Relaxed surfaces of TaCuAu2Te4 (Pma2)

Miller indices refer to the conventional cell with roughly a = 8.6 Å, b = 8.6 Å, c = 6.2 Å. A slab's termination, or an adsorbate's site, needn't be the most stable one. Unless it was free, the lattice is the bulk crystal's, which may come from another functional.

A (001) slab (8 Au, 4 Cu, 4 Ta and 16 Te atoms), relaxed in r2SCAN+rVV10 with the first 10 atoms held:
32
Lattice="8.5956 0 0 0 8.5947 0 0 0 27.1899" pbc="T T F"
Te 2.038 0.079 12.045
Te 2.038 4.219 12.045
Te 6.557 4.376 12.045
Te 6.557 8.516 12.045
Au 6.597 2.149 13.595
Au 1.999 6.446 13.595
Te 4.291 2.149 15.045
Te 4.305 6.446 15.045
Te 0.149 2.149 15.238
Te 8.446 6.446 15.238
Au 6.574 2.149 7.806
Te 4.128 6.446 8.798
Te 4.204 2.149 8.908
Te 8.564 6.446 8.993
Te 0.226 2.149 9.141
Cu 8.591 4.35 10.492
Au 4.316 4.352 10.503
Ta 2.107 6.446 10.515
Au 4.316 8.54 10.503
Cu 8.591 8.542 10.492
Ta 6.457 2.149 10.564
Ta 2.133 6.446 16.621
Ta 6.467 2.149 16.671
Au 4.355 4.311 16.703
Cu 8.546 4.304 16.68
Au 4.355 8.581 16.703
Cu 8.546 8.588 16.68
Te 2.049 0.161 18.16
Te 2.049 4.137 18.16
Te 6.556 0.067 18.292
Te 6.556 4.23 18.292
Au 2.017 6.446 19.382

A (110) slab (16 Au, 8 Cu, 8 Ta and 32 Te atoms), relaxed in r2SCAN+rVV10:
64
Lattice="12.1554 0 0 0 12.2899 0 0 0 27.0554" pbc="T T F"
Au 12.014 0.011 7.782
Cu 6.211 6.133 7.891
Te 4.69 10.875 8.731
Te 1.344 7.593 8.791
Te 7.717 1.407 8.882
Te 1.537 1.647 8.93
Te 4.564 4.606 8.852
Te 10.551 4.69 8.939
Te 7.798 7.638 8.987
Te 10.402 10.688 9.061
Au 6.232 3.075 10.407
Au 2.986 6.206 10.433
Au 6.092 9.255 10.382
Au 3.049 12.217 10.416
Ta 6.109 0.022 10.456
Cu 9.099 0.039 10.542
Ta 12.118 6.117 10.508
Au 12.122 9.156 10.537
Ta 12.13 12.274 10.543
Au 12.01 3.076 10.566
Cu 9.163 6.103 10.555
Ta 6.094 6.157 10.55
Te 4.512 1.633 11.976
Te 7.723 4.626 12.046
Te 4.511 7.778 12.015
Te 7.71 10.756 12.007
Te 10.553 1.422 12.142
Te 1.525 4.591 12.119
Te 10.551 7.59 12.141
Te 1.51 10.744 12.112
Au 6.074 0.039 13.504
Cu 12.153 6.109 13.52
Cu -0.001 12.254 13.535
Au 6.078 6.184 13.551
Te 1.602 1.445 14.914
Te 10.642 4.599 14.944
Te 1.599 7.567 14.913
Te 10.628 10.736 14.937
Te 7.642 1.633 15.04
Te 4.442 4.611 15.049
Te 4.43 10.771 15.01
Te 7.641 7.778 15.08
Ta 6.058 0.012 16.505
Au 0.031 3.011 16.518
Ta 0.022 6.129 16.512
Cu 3.053 6.184 16.513
Au 0.143 9.221 16.489
Cu 2.989 12.248 16.501
Ta 0.034 12.262 16.547
Au 9.167 0.061 16.623
Au 9.104 6.072 16.64
Ta 6.044 6.167 16.6
Au 5.921 9.22 16.649
Au 6.06 3.11 16.674
Te 1.75 4.543 17.994
Te 4.355 1.493 18.068
Te 10.615 7.792 18.126
Te 1.602 10.835 18.117
Te 4.436 7.552 18.174
Te 7.588 10.751 18.203
Te 10.808 1.448 18.264
Te 7.463 4.73 18.325
Cu 5.942 12.278 19.165
Au 0.138 6.156 19.274

A (001) slab (8 Au, 4 Cu, 4 Ta and 16 Te atoms), relaxed in r2SCAN+rVV10 with the first 16 atoms held:
32
Lattice="8.5956 0 0 0 8.5947 0 0 0 25.6396" pbc="T T F"
Cu 0 0 10.506
Au 4.298 0 10.539
Ta 6.468 2.149 10.52
Cu 0 4.297 10.506
Au 4.298 4.297 10.539
Ta 2.128 6.446 10.52
Te 2.038 0.079 12.045
Te 2.038 4.219 12.045
Te 6.557 4.376 12.045
Te 6.557 8.516 12.045
Au 6.597 2.149 13.595
Au 1.999 6.446 13.595
Te 4.291 2.149 15.045
Te 4.305 6.446 15.045
Te 0.149 2.149 15.238
Te 8.446 6.446 15.238
Au 6.575 2.149 7.761
Au 2.021 6.446 7.761
Te 4.193 2.149 8.861
Te 4.402 6.446 8.861
Te 0.244 2.149 9.09
Te 8.351 6.446 9.09
Cu 0 0 16.702
Au 4.298 0 16.744
Ta 6.466 2.149 16.653
Cu 0 4.297 16.702
Au 4.298 4.297 16.744
Ta 2.129 6.446 16.653
Te 6.555 0.079 18.269
Te 6.555 4.218 18.269
Te 2.041 4.376 18.269
Te 2.041 8.516 18.269

A (010) slab (8 Au, 4 Cu, 4 Ta and 16 Te atoms), relaxed in r2SCAN+rVV10:
32
Lattice="6.145 0 0 0 8.5947 0 0 0 32.1052" pbc="T T F"
Te 4.649 6.628 7.416
Au 6.018 4.429 7.823
Te 1.433 0.054 9.583
Ta 0.021 6.441 9.67
Au 3.092 6.476 9.654
Te 1.615 4.151 9.777
Te 4.733 2.12 11.603
Cu 6.125 4.294 11.747
Cu 0.02 8.557 11.721
Te 4.676 6.436 11.894
Au 3.076 2.125 13.744
Te 1.519 4.353 13.794
Te 1.525 8.49 13.788
Ta 0.002 2.12 13.88
Au 0.021 8.567 16.047
Te 4.523 2.121 16.052
Au 0.021 4.27 16.058
Te 4.523 6.419 16.053
Ta 0.002 6.417 18.225
Te 1.519 0.055 18.311
Te 1.525 4.192 18.317
Au 3.076 6.422 18.362
Te 4.676 2.139 20.211
Cu 0.02 4.259 20.385
Cu 6.125 8.591 20.358
Te 4.733 6.417 20.502
Te 1.615 8.448 22.328
Ta 0.021 2.144 22.436
Au 3.092 2.178 22.451
Te 1.433 4.352 22.522
Au 6.018 0.131 24.283
Te 4.649 2.331 24.689

A (120) slab (12 Au, 6 Cu, 6 Ta and 24 Te atoms), relaxed in r2SCAN+rVV10 with the first 24 atoms held:
48
Lattice="6.145 0 0 0 19.2187 0 0 0 29.3212" pbc="T T F"
Te 1.526 18.377 12.198
Cu 6.132 3.843 12.261
Te 1.526 8.528 12.325
Au 0.02 13.452 12.261
Te 4.719 5.831 13.089
Ta 0.001 10.56 13.241
Te 4.526 15.371 13.229
Au 3.076 10.502 13.357
Te 1.526 2.861 14.049
Cu 6.132 7.686 14.183
Au 0.02 17.296 14.183
Te 1.526 12.512 14.317
Au 3.076 4.871 15.01
Te 4.526 0.002 15.138
Ta 0.001 4.813 15.125
Te 4.719 9.541 15.278
Te 1.526 6.845 16.042
Au 0.02 1.921 16.105
Cu 6.132 11.53 16.105
Te 1.526 16.215 16.169
Te 4.719 13.518 16.933
Te 4.526 3.839 17.073
Ta 0.001 18.247 17.085
Au 3.076 18.189 17.201
Te 4.656 3.748 7.362
Te 1.442 0.956 8.384
Au 6.036 5.521 8.713
Cu 0.028 15.64 8.764
Te 4.666 17.512 9.261
Au 3.102 2.862 9.425
Ta 0.026 2.889 9.452
Te 1.549 14.361 10.196
Cu 0.044 0.085 10.342
Te 1.625 4.878 10.584
Te 4.648 11.377 11.237
Au 3.08 16.398 11.174
Ta 6.133 16.369 11.306
Te 4.681 1.877 11.442
Au 6.114 5.752 17.799
Te 1.466 10.496 17.949
Cu 6.123 15.374 18.033
Te 1.456 0.931 18.213
Ta 0.053 12.49 18.899
Au 3.115 12.469 18.895
Te 4.773 17.267 19.11
Te 1.63 14.59 19.842
Te 4.672 11.289 20.808
Au 6.075 13.403 21.468
